Relaxed structures: P63/mmc Sr(0001) on P4/nmm BaHCl(001)

6 cells of Sr(0001) on 5 of BaHCl(001), with [11-20] along [100]; the film is strained by +2.2% and −1.7% in the plane and −0.1% along its normal. The learned potential PET-MAD placed the film on the substrate, for up to three pairs of terminations. DFT then relaxed up to 6 Å on each side of the interface, with the rest of the substrate held and the rest of the film rigid, and the same atoms of each slab alone.

The interface (Ba30Cl30H30Sr24), relaxed in r2SCAN+rVV10:
114
Lattice="4.369 0 0 0 21.8452 0 0 0 46.08" pbc="T T F"
Cl 2.185 0.002 6.647
Cl 2.185 4.371 6.647
Cl 2.185 8.74 6.647
Cl 2.185 13.109 6.647
Cl 2.185 17.478 6.647
Ba 0.003 2.184 7.685
Ba 0.003 6.553 7.685
Ba 0.003 10.922 7.685
Ba 0.003 15.291 7.685
Ba 0.003 19.66 7.685
H 2.18 2.182 9.179
H 4.368 4.366 9.179
H 2.18 6.551 9.179
H 4.368 8.735 9.179
H 2.18 10.921 9.179
H 4.368 13.104 9.179
H 2.18 15.29 9.179
H 4.368 17.473 9.179
H 2.18 19.659 9.179
H 4.368 21.842 9.179
Ba 2.181 0.002 10.666
Ba 2.181 4.371 10.666
Ba 2.181 8.74 10.666
Ba 2.181 13.109 10.666
Ba 2.181 17.478 10.666
Cl 0 2.184 11.659
Cl 0 6.554 11.659
Cl 0 10.923 11.659
Cl 0 15.292 11.659
Cl 0 19.661 11.659
Cl 2.185 0 13.861
Cl 2.185 4.369 13.861
Cl 2.185 8.738 13.861
Cl 2.185 13.107 13.861
Cl 2.185 17.476 13.861
Ba 0 2.184 14.857
Ba 0 6.554 14.857
Ba 0 10.923 14.857
Ba 0 15.292 14.857
Ba 0 19.661 14.857
H 0 0 16.354
H 2.185 2.184 16.354
H 0 4.369 16.354
H 2.185 6.554 16.354
H 0 8.738 16.354
H 2.185 10.923 16.354
H 0 13.107 16.354
H 2.185 15.292 16.354
H 0 17.476 16.354
H 2.185 19.661 16.354
Ba 2.185 0 17.851
Ba 2.185 4.369 17.851
Ba 2.185 8.738 17.851
Ba 2.185 13.107 17.851
Ba 2.185 17.476 17.851
Cl 0 2.184 18.846
Cl 0 6.554 18.846
Cl 0 10.923 18.846
Cl 0 15.292 18.846
Cl 0 19.661 18.846
Cl 2.185 0 21.049
Cl 2.185 4.369 21.049
Cl 2.185 8.738 21.049
Cl 2.185 13.107 21.049
Cl 2.185 17.476 21.049
Ba 0.007 10.922 22.031
Ba 0.001 15.29 22.024
Ba 0.006 19.66 22.03
Ba 4.36 2.19 22.063
Ba 4.36 6.547 22.063
H 2.201 10.923 23.538
H 0.01 13.103 23.519
H 2.181 15.287 23.513
H 0.009 17.475 23.514
H 2.199 19.655 23.533
H 4.357 21.84 23.549
H 2.17 2.202 23.589
H 4.354 4.369 23.628
H 2.169 6.534 23.59
H 4.359 8.742 23.552
Ba 2.165 8.764 25.034
Ba 2.201 13.12 24.992
Ba 2.201 17.459 24.985
Ba 2.161 21.813 25.029
Ba 2.179 4.368 25.125
Cl 4.341 15.291 25.973
Cl 4.324 2.099 26.143
Cl 4.316 6.635 26.143
Cl 0.062 10.964 26.065
Cl 0.054 19.61 26.053
Sr 1.076 11.444 28.95
Sr 3.6 15.269 28.898
Sr 1.069 19.091 28.93
Sr 3.646 0.905 28.995
Sr 3.653 7.741 29.025
Sr 1.261 4.301 29.475
Sr 3.429 10.514 32.432
Sr 1.323 14.144 32.365
Sr 3.433 17.825 32.363
Sr 1.37 21.51 32.37
Sr 1.356 6.918 32.526
Sr 3.492 3.251 32.633
Sr 3.495 0.679 35.927
Sr 1.311 4.32 35.927
Sr 3.495 7.961 35.927
Sr 1.311 11.602 35.927
Sr 3.495 15.243 35.927
Sr 1.311 18.884 35.927
Sr 3.503 3.206 39.362
Sr 1.319 6.847 39.362
Sr 3.503 10.488 39.362
Sr 1.319 14.129 39.362
Sr 3.503 17.77 39.362
Sr 1.319 21.411 39.362

The strained slab of P63/mmc Sr(0001) alone (Sr24), relaxed in r2SCAN+rVV10:
24
Lattice="4.369 0 0 0 21.8452 0 0 0 24" pbc="T T F"
Sr 3.505 0.736 6.804
Sr 1.323 4.38 6.81
Sr 3.504 8.026 6.802
Sr 1.32 11.665 6.806
Sr 3.511 15.304 6.809
Sr 1.32 18.942 6.808
Sr 3.501 3.275 10.245
Sr 1.317 6.916 10.241
Sr 3.503 10.558 10.243
Sr 1.318 14.2 10.245
Sr 3.501 17.841 10.245
Sr 1.315 21.481 10.243
Sr 3.5 0.641 13.763
Sr 1.315 4.282 13.763
Sr 3.5 7.923 13.763
Sr 1.315 11.564 13.763
Sr 3.5 15.205 13.763
Sr 1.315 18.846 13.763
Sr 3.508 3.168 17.198
Sr 1.323 6.809 17.198
Sr 3.508 10.45 17.198
Sr 1.323 14.091 17.198
Sr 3.508 17.732 17.198
Sr 1.323 21.373 17.198
